Relaxed point defects in Zn2ScSbO6 (R3)

Each is one defect in a periodic cell, named by the atoms that it adds and removes. Nearby atoms may have rearranged, and its site needn't be the most stable one. Unless it was free, the lattice is the bulk crystal's, which may come from another functional.

Sc in place of one Sb atom (O48Sb7Sc9Zn16, charge -1, atomic moments summing to 0.9 μB), loosely relaxed in r2SCAN:
80
Lattice="-5.2301 -9.0588 0 -10.4602 0 0 -5.2301 -3.0196 -9.359" pbc="T T T"
Sb -13.098 -10.583 -8.862
Sb -18.309 -10.545 -8.862
Sb -15.669 -6.054 -8.862
Sc -10.467 -6.04 -8.773
O -11.397 -10.738 -7.86
O -13.984 -6.176 -7.85
O -8.638 -6.229 -7.853
O -5.925 -4.506 -7.858
O -14.057 -2.882 -7.856
O -16.629 -10.686 -7.845
O -13.813 -9.067 -7.836
O -8.579 -9.029 -7.84
O -11.529 -7.526 -7.845
O -16.628 -7.432 -7.835
O -11.213 -4.365 -7.848
O -8.813 -2.922 -7.845
Zn -10.483 -9.063 -7.258
Zn -7.832 -4.55 -7.26
Zn -13.069 -4.51 -7.255
Zn -15.69 -9.06 -7.2
Sc -13.059 -7.564 -6.462
Sc -7.843 -7.531 -6.454
Sc -10.476 -3.029 -6.456
Sc -5.232 -3.021 -6.448
O -14.956 -10.424 -5.453
O -9.728 -10.425 -5.456
O -17.238 -9.019 -5.455
O -14.88 -7.743 -5.456
O -12.332 -5.889 -5.452
O -14.625 -4.48 -5.456
O -9.393 -4.498 -5.452
O -7.028 -3.212 -5.454
O -12.029 -9.019 -5.407
O -9.655 -7.734 -5.447
O -7.094 -5.908 -5.412
O -12.256 -3.191 -5.409
Zn -18.313 -10.557 -4.804
Zn -13.086 -10.581 -4.811
Zn -15.676 -6.043 -4.808
Zn -10.463 -6.041 -4.795
Sb -15.692 -9.062 -4.19
Sb -10.458 -9.066 -4.182
Sb -13.083 -4.532 -4.184
Sb -7.84 -4.527 -4.182
O -14.005 -9.205 -3.181
O -8.741 -9.199 -3.212
O -11.169 -7.522 -3.161
O -5.948 -7.528 -3.181
O -14.053 -5.95 -3.209
O -8.822 -5.913 -3.159
O -11.389 -4.691 -3.166
O -6.148 -4.657 -3.17
O -8.589 -2.977 -3.209
O -3.353 -2.999 -3.172
O -11.43 -1.391 -3.178
O -6.19 -1.406 -3.17
Zn -13.075 -7.559 -2.552
Zn -7.839 -7.544 -2.55
Zn -10.474 -3.023 -2.548
Zn -5.232 -3.016 -2.335
Sc -5.23 -6.036 -1.782
Sc -7.848 -1.516 -1.783
Sc -2.622 -1.51 -1.777
Sc -10.461 -6.041 -1.744
O -4.477 -4.414 -0.866
O -6.818 -2.973 -0.866
O -4.403 -1.668 -0.869
O -12.355 -8.877 -0.794
O -7.114 -8.924 -0.768
O -14.638 -7.492 -0.762
O -7.056 -6.257 -0.789
O -11.978 -2.984 -0.786
O -9.638 -1.699 -0.767
O -9.438 -7.541 -0.749
O -12.276 -6.174 -0.75
O -9.679 -4.405 -0.749
Zn -15.693 -9.06 -0.13
Zn -7.762 -4.513 -0.111
Zn -2.675 -4.464 -0.099
Zn -5.263 -0.081 -0.102

Sb in place of one O atom (O47Sb9Sc8Zn16, charge +1), loosely relaxed in r2SCAN:
80
Lattice="-5.2301 -9.0588 0 -10.4602 0 0 -5.2301 -3.0196 -9.359" pbc="T T T"
Sb -15.79 -6.145 -8.979
Sb -13.073 -10.582 -8.874
Sb -10.425 -6.219 -8.947
Sb -18.274 -10.593 -8.818
O -11.48 -7.658 -7.954
O -16.754 -7.502 -7.951
O -8.538 -9.038 -7.851
O -14.194 -6.506 -7.909
O -8.694 -6.269 -7.909
O -8.819 -2.96 -7.9
O -14.298 -2.713 -7.879
O -11.453 -10.705 -7.819
O -13.854 -9.124 -7.831
O -5.871 -4.598 -7.815
O -16.609 -10.681 -7.748
Zn -14.102 -4.619 -7.43
Sb -11.74 -4.608 -7.366
Zn -7.833 -4.602 -7.26
Zn -10.413 -9.108 -7.245
Zn -15.729 -8.99 -7.208
Sc -13.074 -7.66 -6.504
Sc -7.841 -7.54 -6.449
Sc -5.354 -2.856 -6.392
Sc -10.193 -2.753 -6.294
O -12.185 -5.817 -5.611
O -7.095 -5.854 -5.489
O -14.605 -4.383 -5.494
O -9.691 -10.375 -5.432
O -11.984 -8.985 -5.414
O -17.149 -8.945 -5.434
O -9.619 -7.702 -5.436
O -14.809 -7.631 -5.375
O -9.368 -4.452 -5.432
O -7.072 -3.146 -5.422
O -14.79 -10.235 -5.336
O -12.068 -3.051 -5.226
Zn -18.259 -10.466 -4.811
Zn -15.675 -5.955 -4.823
Zn -10.376 -6.019 -4.72
Zn -12.984 -10.504 -4.619
Sb -10.432 -9.016 -4.174
Sb -7.825 -4.514 -4.181
Sb -13.035 -4.434 -4.22
Sb -15.626 -8.962 -4.113
O -14.013 -5.853 -3.269
O -8.732 -9.175 -3.183
O -11.175 -7.512 -3.159
O -8.798 -5.912 -3.184
O -11.376 -4.729 -3.196
O -6.105 -4.684 -3.242
O -8.558 -2.968 -3.171
O -3.346 -2.952 -3.19
O -6.186 -1.34 -3.154
O -13.951 -9.144 -3.055
O -5.948 -7.471 -3.145
O -11.361 -1.31 -3.112
Zn -10.473 -3.032 -2.68
Zn -13.081 -7.441 -2.568
Zn -5.237 -3.001 -2.586
Zn -7.831 -7.524 -2.536
Sc -10.445 -6.067 -1.787
Sc -5.225 -6.058 -1.795
Sc -2.607 -1.501 -1.801
Sc -7.832 -1.538 -1.707
O -6.745 -3.118 -0.957
O -9.743 -4.405 -0.891
O -12.052 -3.027 -0.867
O -14.54 -7.497 -0.836
O -9.365 -7.521 -0.807
O -12.214 -6.333 -0.785
O -7.034 -6.26 -0.802
O -4.412 -4.472 -0.821
O -4.399 -1.745 -0.811
O -7.079 -8.949 -0.734
O -9.603 -1.721 -0.68
O -12.262 -9.11 -0.48
Zn -10.328 -9.084 -0.205
Zn -15.654 -9.03 -0.196
Zn -7.88 -4.555 -0.188
Zn -13.046 -4.628 -0.131

Sb in place of one O atom (O47Sb9Sc8Zn16, charge +3), loosely relaxed in r2SCAN:
80
Lattice="-5.2301 -9.0588 0 -10.4602 0 0 -5.2301 -3.0196 -9.359" pbc="T T T"
Sb -10.163 -5.995 -9.169
Sb -15.72 -6.086 -8.879
Sb -18.324 -10.594 -8.832
Sb -13.06 -10.557 -8.847
O -8.502 -6.264 -8.026
O -16.663 -7.484 -7.883
O -8.92 -2.935 -7.93
O -14.261 -2.766 -7.855
O -16.643 -10.769 -7.789
O -13.884 -9.085 -7.84
O -8.585 -9.046 -7.846
O -14.073 -6.332 -7.819
O -5.893 -4.541 -7.798
O -11.472 -10.63 -7.73
O -11.533 -7.313 -7.579
Zn -13.784 -4.489 -7.321
Zn -7.853 -4.547 -7.31
Zn -15.772 -9.06 -7.231
Zn -10.463 -8.994 -7.165
Sb -11.486 -5.311 -7.023
Sc -7.846 -7.567 -6.469
Sc -13.233 -7.807 -6.362
Sc -5.403 -2.915 -6.418
Sc -10.383 -2.727 -6.326
O -9.868 -4.75 -5.918
O -17.196 -9.028 -5.46
O -14.596 -4.412 -5.463
O -7.279 -3.258 -5.533
O -9.733 -10.48 -5.395
O -14.84 -10.257 -5.419
O -12.004 -9.05 -5.375
O -9.639 -7.773 -5.439
O -7.187 -5.876 -5.44
O -14.941 -7.634 -5.345
O -12.298 -6.07 -5.31
O -12.131 -3.197 -5.337
Zn -18.296 -10.564 -4.856
Zn -5.243 -5.944 -4.827
Zn -7.82 -1.505 -4.644
Zn -10.384 -6.176 -4.486
Sb -10.432 -9.098 -4.154
Sb -15.693 -8.988 -4.116
Sb -7.774 -4.55 -4.122
Sb -13.048 -4.509 -4.149
O -8.622 -3.023 -3.256
O -8.701 -9.216 -3.225
O -14.044 -5.898 -3.194
O -8.821 -5.891 -3.182
O -11.357 -4.741 -3.153
O -6.072 -4.676 -3.238
O -3.277 -2.963 -3.183
O -11.347 -1.385 -3.165
O -6.231 -1.428 -3.189
O -13.989 -9.186 -3.107
O -11.124 -7.592 -3.071
O -6.009 -7.502 -3.102
Zn -5.173 -3 -2.714
Zn -13.07 -7.51 -2.598
Zn -7.887 -7.565 -2.533
Zn -10.471 -3.059 -2.52
Sc -5.221 -6.085 -1.761
Sc -2.488 -1.463 -1.837
Sc -10.454 -6.021 -1.681
Sc -7.817 -1.523 -1.707
O -4.346 -1.561 -0.998
O -4.34 -4.431 -0.889
O -6.701 -3.037 -0.88
O -14.561 -7.522 -0.823
O -9.29 -7.475 -0.847
O -9.683 -4.387 -0.784
O -11.955 -2.997 -0.846
O -7.052 -8.913 -0.703
O -12.208 -6.32 -0.735
O -9.575 -1.721 -0.683
O -12.299 -9.064 -0.555
O -6.953 -6.163 -0.649
Zn -15.641 -9.064 -0.187
Zn -10.385 -8.968 -0.241
Zn -12.953 -4.602 -0.141
Zn -7.815 -4.473 -0.099

Sb in place of one O atom (O47Sb9Sc8Zn16, charge +5), loosely relaxed in r2SCAN:
80
Lattice="-5.2301 -9.0588 0 -10.4602 0 0 -5.2301 -3.0196 -9.359" pbc="T T T"
Sb -13.102 -10.553 -9.181
Sb -15.745 -6.021 -8.856
Sb -18.306 -10.525 -8.847
Sb -10.42 -6.038 -8.847
O -16.593 -10.753 -7.863
O -11.473 -7.432 -7.882
O -14.005 -6.033 -7.918
O -11.152 -4.469 -7.883
O -5.987 -4.433 -7.87
O -11.522 -10.553 -7.807
O -13.831 -9.135 -7.848
O -8.489 -8.988 -7.837
O -16.68 -7.36 -7.798
O -8.78 -6.221 -7.803
O -14.087 -2.852 -7.85
O -8.581 -2.654 -7.623
Zn -15.831 -9.026 -7.335
Zn -10.34 -8.947 -7.32
Zn -7.862 -4.592 -7.234
Zn -13.039 -4.412 -7.214
Sc -13.15 -7.248 -6.625
Sc -7.832 -7.539 -6.431
Sc -10.552 -3.085 -6.438
Sc -5.137 -3.121 -6.422
Sb -13 -10.29 -6.345
O -17.159 -9.045 -5.505
O -14.746 -7.849 -5.489
O -9.789 -7.818 -5.523
O -12.314 -5.854 -5.479
O -7.065 -5.865 -5.478
O -9.347 -4.477 -5.489
O -12.322 -3.207 -5.484
O -14.835 -10.573 -5.394
O -9.849 -10.406 -5.44
O -14.626 -4.544 -5.435
O -7.04 -3.058 -5.388
Zn -18.291 -10.561 -4.834
Zn -15.652 -6.121 -4.813
Zn -10.457 -6.045 -4.848
Sb -15.64 -9.095 -4.203
Sb -7.85 -4.597 -4.181
Sb -13.073 -4.533 -4.164
Sb -10.31 -9.066 -4.066
Zn -7.777 -1.697 -3.964
O -11.235 -7.56 -3.277
O -5.84 -7.503 -3.261
O -8.858 -6.008 -3.259
O -8.608 -9.197 -3.221
O -14.016 -5.939 -3.175
O -11.359 -4.682 -3.21
O -6.156 -4.685 -3.201
O -3.34 -2.975 -3.197
O -11.402 -1.418 -3.235
O -13.981 -9.267 -3.108
O -8.536 -3.161 -2.975
O -6.104 -1.326 -3.029
Zn -7.714 -7.512 -2.774
Zn -13.079 -7.563 -2.531
Zn -5.209 -3.083 -2.527
Zn -10.495 -3.026 -2.544
Sc -10.496 -6.014 -1.803
Sc -5.158 -6.025 -1.809
Sc -2.586 -1.56 -1.782
Sc -7.895 -1.481 -1.445
O -7.073 -6.179 -0.935
O -12.378 -8.865 -0.751
O -7.039 -8.92 -0.843
O -9.494 -7.572 -0.835
O -12.256 -6.229 -0.779
O -4.491 -4.365 -0.782
O -12.015 -3.007 -0.789
O -6.702 -2.936 -0.782
O -9.729 -1.708 -0.779
O -14.664 -7.464 -0.703
O -9.747 -4.443 -0.681
O -4.309 -1.65 -0.659
Zn -7.835 -4.453 -0.443
Zn -10.538 -9.099 -0.192
Zn -13.082 -4.539 -0.174
Zn -15.663 -9.057 -0.131

Sb in place of one O atom (O47Sb9Sc8Zn16, charge +7), loosely relaxed in r2SCAN:
80
Lattice="-5.2301 -9.0588 0 -10.4602 0 0 -5.2301 -3.0196 -9.359" pbc="T T T"
Sb -13.084 -10.531 -9.285
Sb -18.296 -10.513 -8.828
Sb -10.438 -6.073 -8.836
Sb -15.745 -6.024 -8.848
O -11.468 -7.473 -7.857
O -14.005 -6.065 -7.932
O -11.207 -4.517 -7.888
O -5.958 -4.408 -7.867
O -14.091 -2.853 -7.864
O -16.578 -10.766 -7.846
O -8.483 -9.006 -7.788
O -16.677 -7.336 -7.761
O -8.801 -6.287 -7.804
O -8.678 -2.883 -7.848
O -11.616 -10.55 -7.691
O -13.829 -9.246 -7.715
Zn -15.88 -9.018 -7.304
Zn -7.809 -4.736 -7.299
Zn -10.321 -8.939 -7.218
Zn -13.099 -4.448 -7.228
Sc -13.137 -7.247 -6.632
Sb -13.213 -10.714 -6.528
Sc -10.671 -3.181 -6.459
Sc -7.83 -7.548 -6.406
Sc -5.073 -3.089 -6.428
O -9.912 -10.317 -5.466
O -17.114 -9.05 -5.5
O -14.705 -7.875 -5.47
O -9.749 -7.756 -5.466
O -12.317 -5.826 -5.49
O -7.071 -5.803 -5.494
O -9.31 -4.423 -5.499
O -12.389 -3.185 -5.491
O -14.774 -10.628 -5.379
O -14.633 -4.547 -5.439
O -7.015 -2.897 -5.369
Zn -18.274 -10.536 -4.8
Zn -15.655 -6.111 -4.832
Zn -10.467 -6.001 -4.843
Sb -15.626 -9.053 -4.17
Sb -13.083 -4.524 -4.156
Sb -7.871 -4.602 -4.142
Sb -10.276 -9.015 -4.024
Zn -7.708 -1.637 -3.947
O -11.245 -7.527 -3.268
O -5.835 -7.459 -3.271
O -11.369 -1.411 -3.255
O -8.563 -9.195 -3.219
O -8.872 -5.994 -3.234
O -14.008 -5.933 -3.172
O -11.349 -4.653 -3.231
O -6.149 -4.642 -3.231
O -3.337 -2.948 -3.209
O -13.944 -9.25 -3.129
O -8.509 -3.12 -2.986
O -6.066 -1.29 -3.005
Zn -7.707 -7.488 -2.85
Zn -13.069 -7.539 -2.496
Zn -5.188 -3.065 -2.49
Zn -10.471 -3.011 -2.548
Sc -10.538 -5.989 -1.802
Sc -5.124 -6.007 -1.809
Sc -2.59 -1.577 -1.764
Sc -7.876 -1.463 -1.42
O -6.987 -8.907 -0.883
O -9.507 -7.558 -0.865
O -7.053 -6.117 -0.941
O -12.268 -6.209 -0.754
O -4.491 -4.36 -0.791
O -12.017 -3.003 -0.768
O -6.696 -2.937 -0.786
O -9.72 -1.733 -0.79
O -12.37 -8.837 -0.744
O -14.668 -7.455 -0.68
O -9.76 -4.459 -0.66
O -4.322 -1.673 -0.653
Zn -7.863 -4.408 -0.525
Zn -15.627 -9.076 -0.161
Zn -10.528 -9.108 -0.192
Zn -13.095 -4.529 -0.153

Sb in place of one O atom (O47Sb9Sc8Zn16, charge -1), loosely relaxed in r2SCAN:
80
Lattice="-5.2301 -9.0588 0 -10.4602 0 0 -5.2301 -3.0196 -9.359" pbc="T T T"
Sb -10.411 -6.267 -8.986
Sb -18.309 -10.503 -8.854
Sb -15.716 -6.074 -8.89
Sb -13.119 -10.638 -8.83
Sb -11.523 -4.231 -8.027
O -13.834 -9.066 -7.89
O -11.486 -7.646 -7.939
O -16.683 -7.431 -7.855
O -8.657 -6.277 -7.943
O -14.221 -2.745 -7.855
O -11.439 -10.721 -7.818
O -8.576 -9.001 -7.81
O -14.118 -6.395 -7.837
O -5.901 -4.549 -7.788
O -16.758 -10.575 -7.65
O -8.703 -2.899 -7.671
Zn -10.437 -9.125 -7.262
Zn -7.854 -4.61 -7.274
Zn -15.687 -9.005 -7.228
Zn -13.701 -4.617 -7.19
Sc -13.047 -7.595 -6.451
Sc -7.836 -7.551 -6.45
Sc -5.342 -2.926 -6.426
Sc -10.303 -2.854 -6.222
O -14.843 -10.217 -5.456
O -9.626 -7.703 -5.45
O -7.125 -5.842 -5.487
O -14.604 -4.414 -5.456
O -9.702 -10.409 -5.421
O -11.988 -9.006 -5.412
O -17.24 -8.948 -5.367
O -14.866 -7.637 -5.4
O -12.352 -5.987 -5.353
O -9.388 -4.475 -5.382
O -7.015 -3.129 -5.329
O -12.088 -3.145 -5.224
Zn -18.27 -10.556 -4.872
Zn -10.453 -6.026 -4.792
Zn -5.244 -5.973 -4.818
Zn -13.044 -10.501 -4.629
Sb -15.663 -8.986 -4.151
Sb -10.421 -9.023 -4.19
Sb -13.024 -4.536 -4.173
Sb -7.828 -4.513 -4.156
O -6.081 -4.719 -3.265
O -8.741 -9.175 -3.166
O -11.107 -7.487 -3.179
O -14.026 -5.916 -3.16
O -3.311 -3.01 -3.212
O -8.567 -2.948 -3.163
O -11.352 -1.361 -3.154
O -13.998 -9.208 -3.133
O -5.967 -7.511 -3.134
O -8.786 -5.896 -3.138
O -11.361 -4.716 -3.125
O -6.173 -1.309 -3.113
Zn -13.048 -7.539 -2.613
Zn -10.458 -3.038 -2.589
Zn -5.208 -3.018 -2.634
Zn -7.851 -7.526 -2.508
Sc -5.247 -6.079 -1.783
Sc -2.555 -1.518 -1.837
Sc -10.456 -6.045 -1.748
Sc -7.796 -1.561 -1.632
O -12.448 -8.666 -1.018
O -6.749 -3.258 -1.049
O -4.34 -1.88 -1.02
O -9.421 -7.584 -0.775
O -7.077 -6.342 -0.805
O -4.382 -4.543 -0.796
O -9.723 -4.386 -0.807
O -11.97 -2.965 -0.817
Zn -10.478 -9.193 -0.675
O -7.111 -9.006 -0.683
O -14.686 -7.419 -0.703
O -12.185 -6.156 -0.686
O -9.591 -1.684 -0.67
Zn -15.669 -9.024 -0.101
Zn -7.863 -4.624 -0.141
Zn -13.006 -4.507 -0.108

Sb in place of one O atom (O47Sb9Sc8Zn16, charge -3), loosely relaxed in r2SCAN:
80
Lattice="-5.2301 -9.0588 0 -10.4602 0 0 -5.2301 -3.0196 -9.359" pbc="T T T"
Sb -18.245 -10.574 -8.875
Sb -15.712 -5.95 -8.92
Sb -10.484 -6.021 -8.879
Sb -13.047 -10.569 -8.674
O -10.955 -10.942 -8.197
O -13.959 -5.794 -8.075
O -14.152 -8.409 -7.961
O -8.537 -9.028 -7.878
O -16.714 -7.313 -7.868
O -11.497 -7.329 -7.929
O -11.188 -4.491 -7.869
O -16.586 -10.725 -7.821
O -8.811 -6.223 -7.828
O -5.942 -4.53 -7.799
O -8.913 -3.158 -7.83
O -13.914 -2.815 -7.77
Zn -10.458 -9.067 -7.684
Zn -15.817 -9.02 -7.295
Zn -7.79 -4.611 -7.219
Zn -12.988 -4.35 -7.152
Sc -13.508 -7.091 -6.589
Sc -10.407 -3.103 -6.456
Sc -5.197 -2.913 -6.501
Sc -7.898 -7.57 -6.435
Sb -12.199 -9.244 -5.925
O -17.218 -8.997 -5.482
O -14.583 -4.512 -5.482
O -7.027 -3.451 -5.467
O -15.103 -10.498 -5.398
O -7.121 -6.029 -5.374
O -12.32 -5.846 -5.44
O -12.211 -3.243 -5.419
O -9.455 -7.683 -5.256
O -14.968 -7.64 -5.331
O -9.464 -4.556 -5.321
O -9.545 -10.636 -5.232
Zn -18.166 -10.586 -4.825
Zn -10.526 -6.152 -4.753
Zn -5.265 -5.94 -4.738
Zn -8.05 -1.878 -4.692
Sb -15.71 -9.05 -4.17
Sb -7.862 -4.668 -4.157
Sb -13.061 -4.527 -4.158
Sb -10.377 -9.128 -4.104
O -14.04 -5.927 -3.183
O -6.117 -4.737 -3.2
O -8.524 -3.051 -3.166
O -11.479 -1.413 -3.203
O -14.051 -9.242 -3.122
O -8.749 -9.198 -3.068
O -5.959 -7.596 -3.065
O -11.18 -7.444 -3.101
O -11.397 -4.67 -3.132
O -3.321 -3.073 -3.074
O -8.775 -5.936 -3.032
O -6.132 -1.429 -2.949
Zn -13.076 -7.58 -2.638
Zn -10.458 -3.022 -2.553
Zn -5.225 -3.079 -2.538
Zn -7.847 -7.566 -2.331
Sc -5.217 -6.051 -1.77
Sc -2.64 -1.504 -1.76
Sc -10.448 -6.049 -1.719
Sc -7.802 -1.503 -1.736
O -14.466 -7.482 -0.891
O -9.757 -4.241 -0.88
O -9.736 -1.617 -0.904
O -7.189 -8.931 -0.785
O -9.428 -7.483 -0.758
O -6.957 -6.184 -0.813
O -6.777 -3.01 -0.833
O -12.066 -2.935 -0.753
O -12.278 -8.944 -0.728
O -12.185 -6.175 -0.666
O -4.481 -4.428 -0.731
O -4.399 -1.727 -0.747
Zn -15.712 -8.978 -0.401
Zn -7.88 -4.559 -0.17
Zn -10.378 -9.059 -0.107
Zn -13.064 -4.5 -0.084

Sb in place of one O atom (O47Sb9Sc8Zn16, charge +2, atomic moments summing to 0.7 μB), loosely relaxed in r2SCAN:
80
Lattice="-5.2301 -9.0588 0 -10.4602 0 0 -5.2301 -3.0196 -9.359" pbc="T T T"
Sb -15.78 -6.158 -8.996
Sb -13.076 -10.58 -8.878
Sb -10.353 -6.187 -8.945
Sb -18.286 -10.603 -8.815
O -16.732 -7.51 -7.955
O -8.526 -9.036 -7.853
O -11.462 -7.56 -7.92
O -14.154 -6.468 -7.916
O -8.657 -6.255 -7.909
O -8.834 -2.973 -7.914
O -14.308 -2.711 -7.861
O -11.459 -10.669 -7.808
O -13.866 -9.119 -7.839
O -5.862 -4.605 -7.818
O -16.611 -10.757 -7.745
Zn -14.252 -4.61 -7.376
Sb -11.869 -4.605 -7.301
Zn -10.406 -9.063 -7.24
Zn -15.748 -9.024 -7.225
Zn -7.808 -4.591 -7.248
Sc -13.093 -7.691 -6.496
Sc -7.825 -7.545 -6.445
Sc -5.378 -2.797 -6.365
Sc -10.154 -2.743 -6.295
O -12.217 -5.83 -5.617
O -17.138 -8.978 -5.457
O -7.101 -5.852 -5.48
O -9.394 -4.46 -5.457
O -9.664 -10.368 -5.423
O -14.773 -10.243 -5.353
O -11.964 -8.993 -5.42
O -9.612 -7.701 -5.444
O -14.817 -7.632 -5.376
O -14.646 -4.37 -5.446
O -7.108 -3.147 -5.438
O -12.069 -3.135 -5.339
Zn -18.234 -10.506 -4.821
Zn -5.237 -5.968 -4.793
Zn -10.384 -6.031 -4.725
Zn -12.974 -10.496 -4.601
Sb -10.414 -9.014 -4.168
Sb -13.052 -4.455 -4.209
Sb -7.836 -4.516 -4.183
Sb -15.628 -8.967 -4.123
O -14.022 -5.864 -3.257
O -8.719 -9.17 -3.178
O -11.18 -7.51 -3.169
O -8.81 -5.911 -3.195
O -11.378 -4.729 -3.218
O -6.126 -4.665 -3.213
O -8.555 -2.973 -3.168
O -3.314 -2.934 -3.22
O -11.365 -1.343 -3.161
O -13.956 -9.154 -3.065
O -5.95 -7.475 -3.149
O -6.176 -1.341 -3.15
Zn -10.465 -3.046 -2.67
Zn -13.084 -7.455 -2.558
Zn -5.217 -2.994 -2.589
Zn -7.833 -7.513 -2.539
Sc -10.443 -6.067 -1.792
Sc -5.227 -6.056 -1.785
Sc -2.58 -1.49 -1.808
Sc -7.84 -1.535 -1.707
O -9.715 -4.409 -0.893
O -12.041 -3.043 -0.886
O -6.729 -3.049 -0.862
O -14.54 -7.502 -0.834
O -9.36 -7.517 -0.817
O -12.201 -6.355 -0.776
O -7.028 -6.247 -0.789
O -4.403 -4.46 -0.828
O -4.378 -1.732 -0.817
O -7.07 -8.944 -0.73
O -9.613 -1.72 -0.691
O -12.276 -9.13 -0.464
Zn -10.343 -9.073 -0.256
Zn -15.652 -9.029 -0.194
Zn -7.849 -4.538 -0.19
Zn -13.03 -4.647 -0.147

Sb in place of one O atom (O47Sb9Sc8Zn16, charge +4, atomic moments summing to 0.8 μB), loosely relaxed in r2SCAN:
80
Lattice="-5.2301 -9.0588 0 -10.4602 0 0 -5.2301 -3.0196 -9.359" pbc="T T T"
Sb -13.089 -10.569 -9.195
Sb -18.312 -10.523 -8.865
Sb -15.75 -6.016 -8.866
Sb -10.432 -6.064 -8.812
O -16.603 -10.767 -7.88
O -13.857 -9.134 -7.887
O -8.479 -8.98 -7.857
O -14.02 -6.052 -7.892
O -11.171 -4.497 -7.855
O -5.993 -4.428 -7.888
O -14.094 -2.869 -7.892
O -11.55 -10.574 -7.81
O -11.428 -7.472 -7.803
O -16.666 -7.353 -7.8
O -8.762 -6.228 -7.821
O -8.607 -2.676 -7.642
Zn -15.855 -9.037 -7.344
Zn -7.868 -4.595 -7.254
Zn -10.299 -9.003 -7.215
Zn -13.063 -4.416 -7.218
Sc -13.134 -7.261 -6.605
Sb -13.067 -10.304 -6.357
Sc -7.824 -7.524 -6.425
Sc -10.572 -3.101 -6.444
Sc -5.138 -3.112 -6.442
O -9.777 -10.408 -5.569
O -17.15 -9.028 -5.514
O -14.732 -7.838 -5.471
O -9.665 -7.748 -5.493
O -12.3 -5.86 -5.46
O -7.056 -5.835 -5.487
O -9.339 -4.464 -5.491
O -12.333 -3.195 -5.487
O -14.907 -10.562 -5.446
O -14.616 -4.54 -5.448
O -7.019 -3.044 -5.372
Zn -18.319 -10.528 -4.862
Zn -15.651 -6.114 -4.815
Zn -10.434 -6.047 -4.82
Sb -15.634 -9.101 -4.208
Sb -7.842 -4.569 -4.18
Sb -13.063 -4.528 -4.165
Sb -10.442 -9.059 -4.125
Zn -7.614 -1.648 -3.959
O -8.702 -9.231 -3.263
O -5.869 -7.514 -3.266
O -11.196 -7.455 -3.186
O -8.826 -5.968 -3.228
O -14.027 -5.931 -3.181
O -6.148 -4.688 -3.201
O -11.35 -4.645 -3.208
O -3.335 -2.988 -3.193
O -11.414 -1.401 -3.233
O -13.956 -9.272 -3.139
O -8.52 -3.105 -3.013
Zn -7.774 -7.567 -2.86
O -6.068 -1.396 -2.837
Zn -13.063 -7.554 -2.556
Zn -5.178 -3.12 -2.491
Zn -10.475 -2.995 -2.543
Sc -10.498 -6.009 -1.805
Sc -5.18 -6.04 -1.815
Sc -2.626 -1.553 -1.805
Sc -7.859 -1.515 -1.446
O -7.038 -8.93 -0.869
O -7.056 -6.175 -0.91
O -12.385 -8.862 -0.763
O -9.481 -7.579 -0.846
O -12.257 -6.208 -0.767
O -4.513 -4.363 -0.789
O -12.032 -2.987 -0.789
O -9.72 -1.717 -0.794
O -14.669 -7.469 -0.725
O -9.754 -4.42 -0.695
O -6.757 -2.973 -0.672
O -4.309 -1.664 -0.611
Zn -7.865 -4.498 -0.392
Zn -15.658 -9.069 -0.16
Zn -10.542 -9.104 -0.216
Zn -13.092 -4.525 -0.168

Sb in place of one O atom (O47Sb9Sc8Zn16, charge +6, atomic moments summing to 0.7 μB), loosely relaxed in r2SCAN:
80
Lattice="-5.2301 -9.0588 0 -10.4602 0 0 -5.2301 -3.0196 -9.359" pbc="T T T"
Sb -13.101 -10.553 -9.226
Sb -15.745 -6.021 -8.854
Sb -18.306 -10.517 -8.845
Sb -10.428 -6.052 -8.846
O -16.591 -10.759 -7.863
O -11.476 -7.452 -7.878
O -14.005 -6.038 -7.921
O -11.178 -4.486 -7.892
O -5.978 -4.42 -7.868
O -14.095 -2.847 -7.855
O -13.829 -9.184 -7.792
O -8.488 -8.993 -7.817
O -16.679 -7.347 -7.782
O -8.791 -6.249 -7.806
O -11.57 -10.544 -7.74
O -8.619 -2.735 -7.701
Zn -15.859 -9.023 -7.326
Zn -10.331 -8.945 -7.272
Zn -7.848 -4.651 -7.263
Zn -13.066 -4.416 -7.218
Sc -13.145 -7.242 -6.633
Sc -10.603 -3.131 -6.455
Sb -13.111 -10.474 -6.403
Sc -7.831 -7.538 -6.42
Sc -5.108 -3.11 -6.425
O -17.142 -9.045 -5.506
O -14.719 -7.873 -5.486
O -9.78 -7.792 -5.504
O -12.317 -5.843 -5.485
O -7.063 -5.832 -5.486
O -9.333 -4.461 -5.497
O -12.349 -3.198 -5.491
O -14.831 -10.601 -5.409
O -9.878 -10.371 -5.44
O -14.631 -4.545 -5.436
O -7.043 -2.995 -5.39
Zn -18.286 -10.55 -4.823
Zn -15.647 -6.121 -4.818
Zn -10.466 -6.021 -4.842
Sb -15.633 -9.085 -4.195
Sb -7.864 -4.6 -4.163
Sb -13.077 -4.529 -4.161
Sb -10.278 -9.037 -4.039
Zn -7.706 -1.668 -3.947
O -11.238 -7.545 -3.274
O -5.828 -7.488 -3.269
O -8.574 -9.188 -3.217
O -8.863 -6.005 -3.249
O -14.014 -5.938 -3.176
O -11.355 -4.672 -3.219
O -6.157 -4.664 -3.212
O -3.336 -2.96 -3.204
O -11.385 -1.418 -3.244
O -13.955 -9.271 -3.13
O -8.522 -3.132 -2.992
O -6.068 -1.303 -3.003
Zn -7.697 -7.496 -2.793
Zn -13.075 -7.557 -2.524
Zn -5.195 -3.076 -2.505
Zn -10.484 -3.023 -2.543
Sc -10.513 -6.003 -1.799
Sc -5.145 -6.016 -1.81
Sc -2.583 -1.567 -1.775
Sc -7.893 -1.48 -1.431
O -7.069 -6.167 -0.938
O -12.384 -8.853 -0.755
O -7.017 -8.919 -0.849
O -9.502 -7.57 -0.845
O -12.264 -6.217 -0.772
O -4.49 -4.364 -0.788
O -12.013 -3.009 -0.784
O -6.702 -2.94 -0.786
O -9.729 -1.717 -0.786
O -14.674 -7.459 -0.693
O -9.746 -4.451 -0.669
O -4.309 -1.657 -0.654
Zn -7.84 -4.444 -0.466
Zn -10.543 -9.106 -0.199
Zn -13.088 -4.532 -0.159
Zn -15.648 -9.066 -0.142
